Relaxed structures: In(101) on W-ended WC(0001) (tungsten carbide structure)

The metal film is strained to fit the substrate, and the learned potential PET-MAD placed it. DFT then relaxed the substrate's upper half and the film's two nearest planes, with the rest of the film rigid.

The strained film alone (28 In atoms), relaxed in r2SCAN+rVV10:
28
Lattice="8.7201 0 0 4.3601 7.5518 0 0 0 28.5633" pbc="T T F"
In 0.781 1.298 14.972
In 9.988 4.5 15.045
In 7.557 6.642 15.027
In 6.23 0.22 15.113
In 3.812 2.473 15.073
In 6.913 3.376 15.094
In 4.439 5.711 15.175
In 1.759 0.255 17.814
In 4.823 1.375 17.847
In 8.048 2.392 17.771
In 2.379 3.528 17.83
In 5.53 4.565 17.83
In 8.605 5.672 17.834
In 11.697 6.751 17.854
In 8.278 0.837 20.476
In 2.672 1.916 20.476
In 5.786 2.995 20.476
In 8.901 4.073 20.476
In 3.295 5.152 20.476
In 6.409 6.231 20.476
In 9.524 7.31 20.476
In 3.235 0.292 23.176
In 6.349 1.371 23.176
In 9.463 2.45 23.176
In 3.857 3.529 23.176
In 6.972 4.608 23.176
In 10.086 5.687 23.176
In 4.48 6.765 23.176

The substrate's slab alone (27 C and 27 W atoms), relaxed in r2SCAN+rVV10:
54
Lattice="8.7201 0 0 4.3601 7.5518 0 0 0 28.5633" pbc="T T F"
C 1.447 0.84 5.5
C 4.353 0.84 5.5
C 7.26 0.84 5.5
C 2.9 3.357 5.5
C 5.807 3.357 5.5
C 8.713 3.357 5.5
C 4.353 5.874 5.5
C 7.26 5.874 5.5
C 10.167 5.874 5.5
W 2.904 0.001 6.59
W 5.81 0.001 6.59
W 8.717 0.001 6.59
W 4.357 2.518 6.59
W 7.263 2.518 6.59
W 10.17 2.518 6.59
W 5.81 5.036 6.59
W 8.717 5.036 6.59
W 11.624 5.036 6.59
C 1.453 0.839 8.089
C 4.36 0.839 8.089
C 7.267 0.839 8.089
C 2.907 3.356 8.089
C 5.813 3.356 8.089
C 8.72 3.356 8.089
C 4.36 5.874 8.089
C 7.267 5.874 8.089
C 10.173 5.874 8.089
W 2.905 -0.001 9.461
W 5.812 -0.001 9.461
W 8.719 -0.001 9.461
W 4.359 2.517 9.461
W 7.265 2.517 9.461
W 10.172 2.517 9.461
W 5.812 5.034 9.461
W 8.719 5.034 9.461
W 11.625 5.034 9.461
C 1.451 0.838 10.905
C 4.358 0.838 10.905
C 7.265 0.838 10.905
C 2.905 3.356 10.905
C 5.811 3.356 10.905
C 8.718 3.356 10.905
C 4.358 5.873 10.905
C 7.265 5.873 10.905
C 10.171 5.873 10.905
W 4.358 2.516 12.26
W 7.265 2.516 12.26
W 10.171 2.516 12.26
W 5.811 5.034 12.26
W 8.718 5.034 12.26
W 11.625 5.034 12.26
W 7.265 7.551 12.26
W 10.171 7.551 12.26
W 13.078 7.551 12.26

The strained film alone (28 In atoms), relaxed in r2SCAN+rVV10:
28
Lattice="8.7201 0 0 4.3601 7.5518 0 0 0 28.5633" pbc="T T F"
In 6.658 0.48 14.694
In 1.053 1.558 14.694
In 4.167 2.637 14.694
In 7.281 3.716 14.694
In 10.396 4.795 14.694
In 4.79 5.874 14.694
In 7.904 6.953 14.694
In 4.772 0.977 17.372
In 7.886 2.056 17.372
In 2.28 3.135 17.372
In 5.395 4.214 17.372
In 8.509 5.293 17.372
In 11.623 6.371 17.372
In 6.018 7.45 17.372
In 8.431 0.379 19.993
In 2.825 1.458 19.993
In 5.939 2.537 19.993
In 9.053 3.616 19.993
In 3.448 4.695 19.993
In 6.562 5.773 19.993
In 9.676 6.852 19.993
In 6.502 0.914 22.693
In 9.616 1.992 22.693
In 4.01 3.071 22.693
In 7.124 4.15 22.693
In 10.239 5.229 22.693
In 4.633 6.308 22.693
In 7.747 7.387 22.693
